Relaxed structures: P-31m CaSb2O6(10-12) on P-31m BaSb2O6(10-12)

1 cell of CaSb2O6(10-12) on 1 of BaSb2O6(10-12), with [1-210] along [1-210]; the film is strained by +4.6% and +1.1% in the plane and −2.5% along its normal. The learned potential PET-MAD placed the film on the substrate, for up to three pairs of terminations. DFT then relaxed up to 6 Å on each side of the interface, with the rest of the substrate held and the rest of the film rigid, and the same atoms of each slab alone.

The interface (8 Ba, 9 Ca, 102 O and 34 Sb atoms), relaxed in r2SCAN+rVV10:
153
Lattice="5.3134 0 0 0 10.8561 0 0 0 51.84" pbc="T T F"
O 3.589 7.866 6.582
O 2.026 0.107 6.816
Sb 2.525 9.164 7.366
O 4.271 1.929 7.61
Ba 2.63 5.605 7.861
O 1.196 8.096 8.132
O 1.647 2.902 8.179
Sb 2.659 1.177 8.444
O 3.315 10.125 8.875
O 4.701 4.423 9.138
Sb 5.296 2.485 9.216
O 1.019 0.794 9.518
O 3.656 1.75 10.102
O 1.655 5.806 10.172
Ba 0.086 9.241 10.221
O 4.281 6.736 10.7
O 0.608 3.155 11.025
Sb 5.306 5.031 10.962
O 2.041 8.22 11.674
Sb 2.66 6.333 11.809
O 3.678 4.64 12.057
Ba 2.657 2.208 12.61
O 1.021 5.542 12.622
O 4.292 9.729 12.598
O 1.636 10.632 13.163
Sb 2.657 8.936 13.424
O 3.271 7.041 13.56
O 4.699 1.275 14.101
Sb 0 10.236 14.237
O 1.021 8.541 14.498
O 1.636 2.774 15.039
Ba 0 6.109 15.051
O 3.678 9.443 15.063
O 4.292 3.677 15.604
Sb 0 1.981 15.864
O 0.615 0.086 16.001
O 2.042 5.176 16.542
Sb 2.657 3.281 16.678
O 3.678 1.585 16.939
O 1.021 2.488 17.504
O 4.292 6.675 17.48
Ba 2.657 10.01 17.492
O 1.636 7.578 18.044
Sb 2.657 5.882 18.305
O 3.271 3.987 18.442
O 4.699 9.077 18.982
Sb 0 7.182 19.119
O 1.021 5.486 19.38
Ba 0 3.054 19.932
O 3.678 6.389 19.945
O 1.636 10.576 19.92
O 4.295 0.624 20.482
Sb 0.003 9.781 20.739
O 0.61 7.886 20.881
O 2.037 2.131 21.437
Sb 2.66 0.242 21.555
O 3.694 9.409 21.84
O 4.277 3.6 22.419
Ba 2.654 6.956 22.404
O 1.042 10.27 22.363
O 1.604 4.519 22.958
Sb 2.629 2.833 23.222
O 3.24 0.943 23.334
O 4.672 5.989 23.917
Sb 5.294 4.113 24.059
O 0.987 2.418 24.279
Ba 5.288 10.782 24.706
O 1.584 7.498 24.826
O 3.618 3.384 24.892
O 4.246 8.382 25.341
Sb 5.273 6.708 25.674
O 0.675 4.841 25.805
O 2.028 9.947 26.169
Sb 2.621 8.052 26.435
O 3.588 6.3 26.689
O 4.236 0.686 26.988
Ca 2.612 3.964 27.006
O 0.938 7.378 27.291
O 1.617 1.673 27.487
Sb 2.609 10.802 27.859
O 3.311 8.913 28.107
O 4.565 3.215 28.269
Sb 5.264 1.34 28.545
O 0.917 10.453 28.859
O 1.616 4.736 29.047
Ca 5.257 8.127 29.266
O 3.6 0.649 29.446
O 4.282 5.817 29.636
Sb 5.25 4.081 29.931
O 0.638 2.208 30.199
O 1.896 7.309 30.414
Sb 2.599 5.435 30.648
O 3.575 3.71 30.964
O 4.235 8.854 31.225
Ca 2.583 1.399 31.39
O 0.926 4.77 31.523
O 1.599 9.911 31.784
Sb 2.563 8.159 32.091
O 3.259 6.275 32.34
O 4.534 0.591 32.561
Sb 5.23 9.564 32.809
O 0.881 7.814 33.117
O 1.581 2.154 33.355
Ca 5.227 5.521 33.518
O 3.557 8.883 33.678
O 4.256 3.228 33.918
Sb 5.22 1.475 34.224
O 0.602 10.448 34.474
O 1.877 4.764 34.695
Sb 2.574 2.881 34.943
O 3.538 1.131 35.251
O 4.238 6.327 35.489
Ca 2.57 9.694 35.651
O 0.9 2.2 35.812
O 1.599 7.401 36.052
Sb 2.563 5.649 36.358
O 3.259 3.765 36.608
O 4.534 8.937 36.829
Sb 5.23 7.054 37.077
O 0.881 5.304 37.384
O 1.581 10.5 37.623
Ca 5.227 3.011 37.785
O 3.557 6.374 37.946
O 4.256 0.718 38.185
Sb 5.22 9.822 38.492
O 0.602 7.938 38.741
O 1.877 2.254 38.962
Sb 2.574 0.371 39.211
O 3.538 9.477 39.518
O 4.238 3.817 39.757
Ca 2.553 7.188 39.99
O 0.914 10.518 40.069
O 1.595 4.872 40.365
Sb 2.562 3.115 40.62
O 3.267 1.246 40.867
O 4.486 6.338 41.214
Sb 5.222 4.486 41.376
O 0.916 2.769 41.705
Ca 5.183 0.282 42.023
O 1.498 7.837 42
O 3.552 3.77 42.231
O 4.144 8.896 42.59
Sb 5.139 7.187 42.931
O 1.864 10.48 43.044
O 0.507 5.257 43.134
Sb 2.457 8.571 43.636
O 3.443 6.795 43.936
O 4.531 1.051 43.957
Ca 2.41 4.38 44.057
Sb 2.797 0.644 44.443
O 0.841 7.837 44.486
O 2.047 2.28 44.934
O 2.923 9.708 45.238

The strained slab of P-31m CaSb2O6(10-12) alone (9 Ca, 54 O and 18 Sb atoms), relaxed in r2SCAN+rVV10:
81
Lattice="5.3134 0 0 0 10.8561 0 0 0 33.6" pbc="T T F"
O 2.227 9.727 7.222
O 3.113 6.318 7.497
O 4.31 0.733 7.975
Sb 2.362 7.939 8.013
Ca 2.762 4.214 8.37
O 1.704 1.762 8.513
O 0.643 7.524 8.519
Sb 2.699 0.002 8.825
O 4.649 3.304 9.309
O 3.298 8.955 9.412
Sb 0.015 1.377 9.525
O 1.01 10.533 9.872
O 1.606 4.791 10.204
Ca 5.289 8.294 10.441
O 3.661 0.722 10.456
O 4.23 5.79 10.724
Sb 5.246 4.082 11.059
O 0.661 2.231 11.237
O 1.897 7.317 11.578
Sb 2.595 5.446 11.817
O 3.564 3.696 12.077
O 4.227 8.89 12.389
Ca 2.592 1.365 12.459
O 0.909 4.774 12.66
O 1.604 9.926 12.935
Sb 2.569 8.174 13.242
O 3.264 6.291 13.491
O 4.539 0.606 13.712
Sb 5.236 9.58 13.96
O 0.886 7.829 14.268
O 1.586 2.17 14.506
Ca 5.232 5.536 14.669
O 3.562 8.899 14.829
O 4.261 3.243 15.069
Sb 5.225 1.491 15.375
O 0.607 10.464 15.625
O 1.883 4.779 15.846
Sb 2.579 2.897 16.094
O 3.543 1.146 16.402
O 4.243 6.343 16.64
Ca 2.575 9.71 16.802
O 0.906 2.216 16.963
O 1.604 7.416 17.203
Sb 2.569 5.664 17.509
O 3.264 3.781 17.759
O 4.539 8.953 17.98
Sb 5.236 7.07 18.228
O 0.886 5.319 18.535
O 1.586 10.516 18.774
Ca 5.232 3.026 18.936
O 3.562 6.389 19.097
O 4.261 0.733 19.336
Sb 5.225 9.837 19.643
O 0.607 7.954 19.892
O 1.883 2.27 20.113
Sb 2.579 0.387 20.361
O 3.543 9.492 20.669
O 4.243 3.833 20.907
Ca 2.559 7.204 21.141
O 0.919 10.534 21.22
O 1.601 4.888 21.516
Sb 2.567 3.131 21.771
O 3.272 1.261 22.018
O 4.492 6.354 22.365
Sb 5.228 4.502 22.527
O 0.921 2.784 22.855
Ca 5.188 0.298 23.174
O 1.503 7.853 23.151
O 3.557 3.786 23.382
O 4.15 8.912 23.741
Sb 5.144 7.203 24.082
O 1.87 10.496 24.195
O 0.512 5.273 24.285
Sb 2.462 8.587 24.787
O 4.536 1.067 25.108
O 3.448 6.811 25.087
Ca 2.415 4.396 25.209
Sb 2.802 0.659 25.594
O 0.847 7.853 25.637
O 2.052 2.296 26.085
O 2.928 9.724 26.389
